Relaxed structures from a DFT study of HfCl4 adsorbed on aminated monoclinic HfO2(001), with 3.8 bridging NH2 and 3.8 bridging OH per nm²

They can include metastable forms and reference structures, such as a clean host or a free molecule. Learned potentials proposed many of the starting structures, and made any amorphous part.

A slab (Cl4H24Hf33N8O64), relaxed in r2SCAN+rVV10 with the first 40 atoms held:
133
Lattice="10.179 0 0 0 10.3684 0 0 0 33" pbc="T T F"
H 4.284 1.05 5.001
H 9.373 1.047 5
H 4.287 6.232 5
H 9.374 6.232 5.001
H 3.098 2.048 5.49
H 8.188 2.046 5.488
H 3.101 7.231 5.486
H 8.187 7.23 5.488
N 3.767 1.36 5.815
N 8.857 1.359 5.814
N 3.769 6.543 5.813
N 8.856 6.543 5.814
O 4.429 3.962 6.258
O 9.518 3.962 6.258
O 4.428 9.146 6.258
O 9.518 9.146 6.258
H 0.518 0.019 6.366
H 5.608 0.019 6.365
H 0.519 5.203 6.365
H 5.607 5.203 6.369
O 1.145 0.739 6.639
O 6.234 0.739 6.64
O 1.146 5.925 6.638
O 6.234 5.923 6.642
Hf 2.993 4.974 7.156
Hf 8.082 4.974 7.157
Hf 2.992 10.159 7.157
Hf 8.082 10.158 7.157
Hf 5.071 2.413 7.383
Hf 10.161 2.412 7.382
Hf 5.071 7.597 7.383
Hf 10.16 7.596 7.383
O 1.775 3.385 7.637
O 6.864 3.384 7.637
O 1.775 8.568 7.637
O 6.864 8.569 7.637
O 3.574 1.24 8.471
O 8.664 1.239 8.471
O 3.574 6.424 8.47
O 8.663 6.423 8.471
O 4.039 3.896 8.776
O 9.129 3.898 8.776
O 4.038 9.082 8.771
O 9.127 9.079 8.774
O 0.783 1.69 9.325
O 5.872 1.691 9.325
O 0.781 6.874 9.328
O 5.874 6.873 9.326
Hf 2.462 2.78 9.66
Hf 7.551 2.779 9.656
Hf 2.464 7.96 9.652
Hf 7.555 7.958 9.658
Hf 4.692 0.227 10.104
Hf 9.787 0.223 10.106
Hf 4.705 5.403 10.11
Hf 9.791 5.406 10.115
O 1.325 4.306 10.369
O 6.416 4.301 10.374
O 1.315 9.479 10.367
O 6.406 9.484 10.36
O 3.127 1.337 11.045
O 8.216 1.336 11.042
O 3.13 6.516 11.046
O 8.215 6.518 11.066
O 3.631 3.844 11.339
O 8.717 3.845 11.335
O 3.616 9.026 11.321
O 8.708 9.024 11.332
O 0.339 0.871 12.002
O 5.431 0.875 12.001
O 0.343 6.054 12.019
O 5.438 6.054 12.005
Hf 7.143 10.141 12.247
Hf 2.066 4.947 12.284
Hf 7.154 4.953 12.286
Hf 2.053 10.133 12.264
Hf 4.294 2.405 12.726
Hf 9.39 2.41 12.712
Hf 4.261 7.566 12.701
Hf 9.371 7.574 12.732
O 0.922 3.439 13.007
O 6.013 3.447 13.024
O 0.861 8.68 13.048
O 5.964 8.659 13.019
O 2.714 1.275 13.603
O 7.813 1.275 13.598
O 2.7 6.464 13.613
O 7.774 6.458 13.671
O 3.209 3.951 13.925
O 8.317 3.957 13.918
O 3.175 9.115 13.892
O 8.242 9.124 13.903
O 4.974 1.79 14.734
O 10.054 1.789 14.731
O 4.968 6.978 14.678
O 10.019 7.012 14.72
Hf 6.703 7.97 14.921
Hf 1.7 2.745 14.976
Hf 6.78 2.734 14.967
Hf 1.655 7.945 14.997
Hf 3.733 0.202 15.222
Hf 8.837 0.214 15.197
Hf 3.745 5.414 15.291
Hf 8.881 5.391 15.29
O 0.538 4.435 15.587
O 5.597 4.371 15.648
O 5.608 9.63 15.665
O 0.461 9.621 15.759
H 1.136 5.15 15.948
H 1.098 10.33 16.042
H 6.227 10.346 15.977
O 2.299 1.212 16.125
O 7.409 1.172 16.129
H 6.173 5.052 16.05
O 2.243 6.395 16.101
O 7.301 6.384 16.193
N 8.071 3.763 16.531
N 2.943 9.011 16.536
N 2.942 3.817 16.574
N 7.977 8.881 16.642
H 8.802 3.099 16.769
H 3.612 3.145 16.928
H 3.616 8.33 16.878
H 8.906 8.54 16.893
H 7.594 3.931 17.413
H 2.415 4.138 17.38
H 2.435 9.321 17.358
H 7.686 9.54 17.361
Cl 9.759 6.429 17.843
Cl 4.904 6.734 17.872
Hf 7.343 6.899 18.179
Cl 7.242 5.016 19.586
Cl 7.344 8.678 19.727

A slab (Cl4H24Hf33N8O64), relaxed in r2SCAN+rVV10 with the first 40 atoms held:
133
Lattice="10.179 0 0 0 10.3684 0 0 0 33" pbc="T T F"
H 4.284 1.05 5.001
H 9.373 1.047 5
H 4.287 6.232 5
H 9.374 6.232 5.001
H 3.098 2.048 5.49
H 8.188 2.046 5.488
H 3.101 7.231 5.486
H 8.187 7.23 5.488
N 3.767 1.36 5.815
N 8.857 1.359 5.814
N 3.769 6.543 5.813
N 8.856 6.543 5.814
O 4.429 3.962 6.258
O 9.518 3.962 6.258
O 4.428 9.146 6.258
O 9.518 9.146 6.258
H 0.518 0.019 6.366
H 5.608 0.019 6.365
H 0.519 5.203 6.365
H 5.607 5.203 6.369
O 1.145 0.739 6.639
O 6.234 0.739 6.64
O 1.146 5.925 6.638
O 6.234 5.923 6.642
Hf 2.993 4.974 7.156
Hf 8.082 4.974 7.157
Hf 2.992 10.159 7.157
Hf 8.082 10.158 7.157
Hf 5.071 2.413 7.383
Hf 10.161 2.412 7.382
Hf 5.071 7.597 7.383
Hf 10.16 7.596 7.383
O 1.775 3.385 7.637
O 6.864 3.384 7.637
O 1.775 8.568 7.637
O 6.864 8.569 7.637
O 3.574 1.24 8.471
O 8.664 1.239 8.471
O 3.574 6.424 8.47
O 8.663 6.423 8.471
O 4.039 3.897 8.771
O 9.127 3.895 8.774
O 4.039 9.08 8.776
O 9.129 9.082 8.776
O 0.781 1.69 9.328
O 5.875 1.689 9.326
O 0.783 6.874 9.326
O 5.871 6.876 9.325
Hf 2.464 2.776 9.652
Hf 7.555 2.774 9.658
Hf 2.462 7.964 9.659
Hf 7.551 7.964 9.656
Hf 4.705 0.219 10.11
Hf 9.791 0.223 10.115
Hf 4.692 5.411 10.104
Hf 9.787 5.407 10.107
O 1.315 4.295 10.367
O 6.407 4.3 10.361
O 1.325 9.491 10.368
O 6.416 9.485 10.375
O 3.131 1.333 11.046
O 3.127 6.521 11.045
O 8.216 6.521 11.042
O 8.215 1.334 11.066
O 3.617 3.842 11.321
O 8.709 3.84 11.333
O 3.631 9.029 11.339
O 8.718 9.03 11.335
O 0.344 0.871 12.019
O 5.438 0.87 12.006
O 0.34 6.055 12.002
O 5.432 6.059 12.002
Hf 7.144 4.957 12.248
Hf 2.054 4.949 12.264
Hf 2.066 10.132 12.283
Hf 7.155 10.138 12.286
Hf 4.262 2.383 12.701
Hf 9.372 2.39 12.733
Hf 4.296 7.59 12.726
Hf 9.391 7.595 12.712
O 0.862 3.497 13.049
O 5.967 3.474 13.019
O 0.923 8.624 13.007
O 6.014 8.632 13.025
O 2.701 1.281 13.612
O 2.716 6.46 13.603
O 7.813 6.46 13.599
O 7.775 1.275 13.673
O 3.176 3.931 13.891
O 8.243 3.941 13.905
O 3.21 9.136 13.924
O 8.318 9.142 13.919
O 4.969 1.796 14.68
O 10.021 1.829 14.72
O 4.975 6.978 14.735
O 10.056 6.974 14.732
Hf 6.704 2.787 14.923
Hf 1.657 2.761 14.998
Hf 1.702 7.93 14.976
Hf 6.781 7.921 14.969
Hf 3.735 5.388 15.221
Hf 8.838 5.4 15.197
Hf 3.746 0.23 15.289
Hf 8.883 0.208 15.291
O 0.54 9.621 15.585
O 5.611 4.45 15.661
O 5.6 9.56 15.65
O 0.461 4.436 15.761
H 1.137 10.335 15.947
H 1.098 5.145 16.044
H 6.231 5.166 15.974
O 2.249 1.213 16.102
O 2.3 6.397 16.125
O 7.41 6.358 16.13
H 6.175 10.242 16.053
O 7.305 1.201 16.196
N 2.948 3.827 16.534
N 8.074 8.949 16.532
N 7.978 3.699 16.646
N 2.944 9.003 16.573
H 8.804 8.285 16.771
H 3.623 3.145 16.87
H 8.91 3.363 16.896
H 3.613 8.329 16.928
H 2.443 4.133 17.359
H 7.685 4.359 17.362
H 7.598 9.119 17.414
H 2.418 9.325 17.379
Cl 9.769 1.242 17.84
Cl 4.918 1.574 17.886
Hf 7.356 1.718 18.183
Cl 7.248 10.2 19.585
Cl 7.386 3.492 19.736

A slab (Cl4H24Hf33N8O64), relaxed in r2SCAN+rVV10 with the first 40 atoms held:
133
Lattice="10.179 0 0 0 10.3684 0 0 0 33" pbc="T T F"
H 4.284 1.05 5.001
H 9.373 1.047 5
H 4.287 6.232 5
H 9.374 6.232 5.001
H 3.098 2.048 5.49
H 8.188 2.046 5.488
H 3.101 7.231 5.486
H 8.187 7.23 5.488
N 3.767 1.36 5.815
N 8.857 1.359 5.814
N 3.769 6.543 5.813
N 8.856 6.543 5.814
O 4.429 3.962 6.258
O 9.518 3.962 6.258
O 4.428 9.146 6.258
O 9.518 9.146 6.258
H 0.518 0.019 6.366
H 5.608 0.019 6.365
H 0.519 5.203 6.365
H 5.607 5.203 6.369
O 1.145 0.739 6.639
O 6.234 0.739 6.64
O 1.146 5.925 6.638
O 6.234 5.923 6.642
Hf 2.993 4.974 7.156
Hf 8.082 4.974 7.157
Hf 2.992 10.159 7.157
Hf 8.082 10.158 7.157
Hf 5.071 2.413 7.383
Hf 10.161 2.412 7.382
Hf 5.071 7.597 7.383
Hf 10.16 7.596 7.383
O 1.775 3.385 7.637
O 6.864 3.384 7.637
O 1.775 8.568 7.637
O 6.864 8.569 7.637
O 3.574 1.24 8.471
O 8.664 1.239 8.471
O 3.574 6.424 8.47
O 8.663 6.423 8.471
O 4.039 3.897 8.771
O 9.127 3.895 8.774
O 4.039 9.08 8.776
O 9.129 9.082 8.776
O 0.781 1.69 9.328
O 5.875 1.688 9.326
O 0.783 6.874 9.326
O 5.872 6.876 9.325
Hf 2.464 2.776 9.652
Hf 7.555 2.774 9.658
Hf 2.462 7.963 9.659
Hf 7.552 7.963 9.657
Hf 4.706 0.219 10.11
Hf 9.792 0.222 10.115
Hf 4.692 5.411 10.104
Hf 9.787 5.406 10.107
O 1.315 4.295 10.367
O 6.407 4.3 10.361
O 1.326 9.491 10.368
O 6.416 9.485 10.375
O 3.131 1.332 11.046
O 3.127 6.521 11.045
O 8.216 6.52 11.042
O 8.215 1.333 11.066
O 3.618 3.841 11.321
O 8.709 3.84 11.333
O 3.631 9.028 11.339
O 8.718 9.029 11.335
O 0.343 0.87 12.019
O 5.439 0.869 12.006
O 0.34 6.054 12.002
O 5.432 6.058 12.002
Hf 7.144 4.956 12.249
Hf 2.054 4.948 12.264
Hf 2.066 10.132 12.284
Hf 7.155 10.137 12.286
Hf 4.262 2.382 12.702
Hf 9.371 2.389 12.733
Hf 4.296 7.589 12.726
Hf 9.391 7.594 12.712
O 0.862 3.495 13.048
O 5.967 3.473 13.02
O 0.923 8.622 13.006
O 6.015 8.631 13.024
O 2.702 1.28 13.613
O 2.716 6.459 13.603
O 7.814 6.459 13.599
O 7.775 1.274 13.673
O 3.176 3.93 13.891
O 8.244 3.94 13.905
O 3.211 9.135 13.924
O 8.319 9.14 13.918
O 4.969 1.794 14.68
O 10.02 1.828 14.72
O 4.975 6.976 14.734
O 10.055 6.973 14.732
Hf 6.705 2.786 14.924
Hf 1.657 2.76 14.998
Hf 1.702 7.928 14.975
Hf 6.782 7.918 14.967
Hf 3.735 5.387 15.222
Hf 8.838 5.398 15.198
Hf 3.747 0.229 15.291
Hf 8.884 0.207 15.291
O 0.541 9.62 15.584
O 5.6 9.555 15.65
O 5.611 4.449 15.662
O 0.462 4.436 15.76
H 1.138 10.334 15.948
H 1.1 5.145 16.042
H 6.231 5.165 15.974
O 2.246 1.21 16.102
O 2.3 6.395 16.125
O 7.409 6.356 16.129
H 6.176 10.236 16.053
O 7.304 1.198 16.195
N 2.947 3.825 16.535
N 8.076 8.945 16.53
N 7.977 3.698 16.645
N 2.945 9 16.573
H 8.809 8.282 16.764
H 3.622 3.144 16.873
H 8.906 3.357 16.899
H 3.615 8.327 16.926
H 2.443 4.134 17.359
H 7.683 4.354 17.364
H 7.602 9.11 17.414
H 2.419 9.321 17.38
Cl 9.765 1.237 17.838
Cl 4.912 1.562 17.881
Hf 7.352 1.708 18.183
Cl 7.245 10.188 19.584
Cl 7.378 3.48 19.739
